Relaxed structures: P63/mmc C(0001) on F-43m BeSe(110)

15 cells of C(0001) on 4 of BeSe(110), with [11-20] along [1-10]; the film is strained by −1.1% and −3.0% in the plane and −0.1% along its normal. The learned potential PET-MAD placed the film on the substrate, for up to three pairs of terminations. DFT then relaxed up to 6 Å on each side of the interface, with the rest of the substrate held and the rest of the film rigid, and the same atoms of each slab alone.

The interface (Be40C120Se40), relaxed in r2SCAN+rVV10:
200
Lattice="-7.291 0 0 -3.6455 -10.311 0 0 0 44.8" pbc="T T F"
Se -7.289 -9.103 7.044
Se -3.643 -9.103 7.044
Se -7.289 -3.948 7.044
Se -3.643 -3.948 7.044
Be -9.112 -8.102 7.592
Be -5.466 -8.102 7.592
Be -5.466 -2.946 7.592
Be -1.821 -2.946 7.592
Be -7.288 -10.3 8.922
Be -3.643 -10.3 8.922
Be -7.288 -5.144 8.922
Be -3.643 -5.144 8.922
Se -9.112 -6.44 8.984
Se -5.467 -6.44 8.984
Se -5.467 -1.284 8.984
Se -1.821 -1.284 8.984
Se -7.29 -9.031 10.791
Se -3.645 -9.031 10.791
Be -9.112 -7.738 10.813
Be -5.467 -7.738 10.813
Se -7.29 -3.875 10.791
Se -3.645 -3.875 10.791
Be -5.467 -2.582 10.813
Be -1.821 -2.582 10.813
Se -9.114 -6.444 12.613
Se -5.468 -6.444 12.613
Be -7.291 -5.155 12.613
Be -3.646 -5.155 12.613
Se -5.468 -1.289 12.613
Se -1.823 -1.289 12.613
Be -3.646 0 12.613
Be 0 0 12.613
Se -7.291 -9.022 14.435
Se -3.646 -9.022 14.435
Be -9.114 -7.733 14.435
Be -5.468 -7.733 14.435
Se -7.291 -3.867 14.435
Se -3.646 -3.867 14.435
Be -5.468 -2.578 14.435
Be -1.823 -2.578 14.435
Se -9.114 -6.444 16.258
Se -5.468 -6.444 16.258
Be -7.291 -5.155 16.258
Be -3.646 -5.155 16.258
Se -5.468 -1.289 16.258
Se -1.823 -1.289 16.258
Be -3.646 0 16.258
Be 0 0 16.258
Se -7.291 -9.022 18.081
Se -3.646 -9.022 18.081
Be -9.114 -7.733 18.081
Be -5.468 -7.733 18.081
Se -7.291 -3.867 18.081
Se -3.646 -3.867 18.081
Be -5.468 -2.578 18.081
Be -1.823 -2.578 18.081
Se -9.116 -6.462 19.919
Se -5.466 -6.461 19.921
Be -7.292 -5.164 19.891
Be -3.646 -5.16 19.893
Se -5.471 -1.3 19.917
Se -1.821 -1.301 19.918
Be -3.646 -0.006 19.893
Be -0.001 -0.001 19.898
Se -7.293 -9.023 21.736
Se -3.647 -9.018 21.742
Se -7.291 -3.867 21.726
Se -3.649 -3.857 21.724
Be -9.114 -7.721 21.807
Be -5.47 -7.721 21.807
Be -5.473 -2.566 21.793
Be -1.821 -2.569 21.793
Be -3.647 -5.49 23.146
Be -7.295 -5.493 23.155
Be -7.29 -0.347 23.164
Be -3.646 -0.348 23.163
Se -9.119 -6.511 23.682
Se -5.469 -6.508 23.681
Se -5.469 -1.381 23.679
Se -1.822 -1.379 23.676
C -10.169 -9.909 26.895
C -7.737 -9.908 26.893
C -5.309 -9.907 26.891
C -10.171 -8.522 26.874
C -7.741 -8.52 26.877
C -5.309 -8.52 26.871
C -8.956 -7.837 26.945
C -6.526 -7.837 26.933
C -4.093 -7.836 26.928
C -5.308 -0.28 26.979
C -2.877 -0.284 26.965
C -0.448 -0.282 26.963
C -8.952 -6.464 27.143
C -6.522 -6.466 27.133
C -4.093 -6.465 27.127
C -7.735 -5.784 27.243
C -5.308 -5.783 27.238
C -2.877 -5.785 27.241
C -7.737 -1.653 27.172
C -2.878 -1.654 27.176
C -5.308 -1.649 27.188
C -6.521 -2.333 27.279
C -4.095 -2.332 27.282
C -1.662 -2.334 27.275
C -7.742 -4.403 27.373
C -5.311 -4.403 27.375
C -2.88 -4.404 27.375
C -6.527 -3.717 27.382
C -4.094 -3.714 27.384
C -1.665 -3.716 27.383
C -8.97 -10.196 30.377
C -6.539 -10.196 30.377
C -4.11 -10.197 30.377
C -8.971 -8.812 30.354
C -6.54 -8.812 30.354
C -4.109 -8.812 30.353
C -7.754 -8.129 30.393
C -5.325 -8.127 30.389
C -2.894 -8.128 30.389
C -6.54 -0.568 30.434
C -4.11 -0.567 30.435
C -1.68 -0.57 30.433
C -7.756 -6.752 30.529
C -2.894 -6.751 30.528
C -5.326 -6.749 30.527
C -8.97 -6.071 30.606
C -6.541 -6.07 30.607
C -4.11 -6.071 30.607
C -6.539 -1.944 30.584
C -4.108 -1.943 30.585
C -1.679 -1.945 30.585
C -6.543 -4.69 30.709
C -4.109 -4.692 30.71
C -1.678 -4.692 30.709
C -7.756 -4.006 30.719
C -5.324 -4.008 30.722
C -2.894 -4.007 30.721
C -7.755 -2.626 30.656
C -5.325 -2.624 30.655
C -2.893 -2.626 30.654
C -8.931 -10.134 33.904
C -6.501 -10.134 33.904
C -4.071 -10.134 33.904
C -10.146 -9.451 33.904
C -7.716 -9.451 33.904
C -5.286 -9.451 33.904
C -7.716 -8.072 33.904
C -5.286 -8.072 33.904
C -2.856 -8.072 33.904
C -8.931 -7.389 33.904
C -6.501 -7.389 33.904
C -4.071 -7.389 33.904
C -8.931 -6.009 33.904
C -6.501 -6.009 33.904
C -4.071 -6.009 33.904
C -7.716 -5.327 33.904
C -5.286 -5.327 33.904
C -2.855 -5.327 33.904
C -7.716 -3.947 33.904
C -5.286 -3.947 33.904
C -2.856 -3.947 33.904
C -6.501 -3.265 33.904
C -4.071 -3.265 33.904
C -1.64 -3.265 33.904
C -6.501 -1.885 33.904
C -4.071 -1.885 33.904
C -1.64 -1.885 33.904
C -5.286 -1.203 33.904
C -2.855 -1.203 33.904
C -0.425 -1.203 33.904
C -8.959 -10.097 37.444
C -6.528 -10.097 37.444
C -4.098 -10.097 37.444
C -8.959 -8.717 37.443
C -6.528 -8.717 37.443
C -4.098 -8.717 37.443
C -7.744 -8.035 37.444
C -5.313 -8.035 37.444
C -2.883 -8.035 37.444
C -7.744 -6.655 37.443
C -5.313 -6.655 37.443
C -2.883 -6.655 37.443
C -8.959 -5.973 37.444
C -6.528 -5.973 37.444
C -4.098 -5.973 37.444
C -6.528 -4.593 37.443
C -4.098 -4.593 37.443
C -1.668 -4.593 37.443
C -7.744 -3.911 37.444
C -5.313 -3.911 37.444
C -2.883 -3.911 37.444
C -7.744 -2.53 37.443
C -5.313 -2.53 37.443
C -2.883 -2.53 37.443
C -6.528 -1.848 37.444
C -4.098 -1.848 37.444
C -1.668 -1.848 37.444
C -6.528 -0.468 37.443
C -4.098 -0.468 37.443
C -1.668 -0.468 37.443

The strained slab of P63/mmc C(0001) alone (C120), relaxed in r2SCAN+rVV10:
120
Lattice="-7.291 0 0 -3.6455 -10.311 0 0 0 24" pbc="T T F"
C -10.169 -10.014 6.881
C -7.737 -10.016 6.882
C -5.305 -10.013 6.881
C -10.164 -8.625 6.863
C -7.737 -8.627 6.864
C -5.308 -8.624 6.863
C -8.949 -7.937 6.931
C -6.522 -7.937 6.931
C -4.089 -7.941 6.931
C -5.309 -0.387 6.965
C -2.874 -0.387 6.963
C -0.447 -0.391 6.964
C -8.957 -6.567 7.158
C -6.522 -6.567 7.157
C -4.094 -6.571 7.157
C -7.735 -1.759 7.201
C -5.304 -1.755 7.2
C -2.879 -1.755 7.2
C -7.739 -5.893 7.283
C -5.306 -5.888 7.284
C -2.881 -5.888 7.283
C -6.519 -2.437 7.319
C -4.092 -2.439 7.32
C -1.663 -2.434 7.319
C -7.739 -4.513 7.44
C -5.308 -4.509 7.441
C -2.874 -4.508 7.44
C -6.524 -3.821 7.449
C -4.091 -3.822 7.449
C -1.659 -3.817 7.449
C -8.953 -10.22 10.347
C -6.525 -10.221 10.348
C -4.093 -10.222 10.348
C -8.956 -8.834 10.324
C -6.524 -8.835 10.324
C -4.095 -8.836 10.323
C -7.739 -8.151 10.373
C -10.171 -8.15 10.374
C -5.308 -8.149 10.374
C -6.523 -0.593 10.418
C -4.094 -0.595 10.418
C -1.664 -0.593 10.417
C -7.74 -6.777 10.549
C -5.31 -6.774 10.549
C -2.878 -6.776 10.549
C -8.954 -6.095 10.646
C -6.525 -6.096 10.646
C -4.093 -6.097 10.647
C -6.524 -1.965 10.604
C -4.093 -1.967 10.605
C -1.661 -1.966 10.604
C -7.738 -2.648 10.694
C -5.31 -2.647 10.694
C -2.877 -2.646 10.693
C -8.955 -4.715 10.772
C -6.523 -4.716 10.772
C -4.094 -4.717 10.771
C -7.738 -4.031 10.783
C -5.308 -4.029 10.784
C -2.879 -4.029 10.783
C -8.922 -10.18 13.95
C -6.492 -10.18 13.95
C -4.062 -10.18 13.95
C -10.137 -9.498 13.95
C -7.707 -9.498 13.95
C -5.277 -9.498 13.95
C -10.138 -8.118 13.95
C -7.707 -8.118 13.95
C -5.277 -8.118 13.95
C -8.922 -7.436 13.95
C -6.492 -7.436 13.95
C -4.062 -7.436 13.95
C -8.922 -6.056 13.95
C -6.492 -6.056 13.95
C -4.062 -6.056 13.95
C -7.707 -5.373 13.95
C -5.277 -5.373 13.95
C -2.846 -5.373 13.95
C -7.707 -3.994 13.95
C -5.277 -3.994 13.95
C -2.847 -3.994 13.95
C -6.492 -3.311 13.95
C -4.062 -3.311 13.95
C -1.631 -3.311 13.95
C -6.492 -1.931 13.95
C -4.062 -1.931 13.95
C -1.631 -1.931 13.95
C -7.707 -1.249 13.95
C -5.277 -1.249 13.95
C -2.846 -1.249 13.95
C -8.95 -10.143 17.49
C -6.519 -10.143 17.49
C -4.089 -10.143 17.49
C -8.95 -8.763 17.489
C -6.519 -8.763 17.489
C -4.089 -8.763 17.489
C -7.735 -8.081 17.49
C -5.304 -8.081 17.49
C -2.874 -8.081 17.49
C -7.735 -6.701 17.489
C -5.304 -6.701 17.489
C -2.874 -6.701 17.489
C -8.95 -6.019 17.49
C -6.519 -6.019 17.49
C -4.089 -6.019 17.49
C -6.519 -4.639 17.489
C -4.089 -4.639 17.489
C -1.659 -4.639 17.489
C -7.735 -3.957 17.49
C -5.304 -3.957 17.49
C -2.874 -3.957 17.49
C -7.735 -2.577 17.489
C -5.304 -2.577 17.489
C -2.874 -2.577 17.489
C -6.519 -1.895 17.49
C -4.089 -1.895 17.49
C -1.659 -1.895 17.49
C -6.52 -0.515 17.489
C -4.089 -0.515 17.489
C -1.659 -0.515 17.489
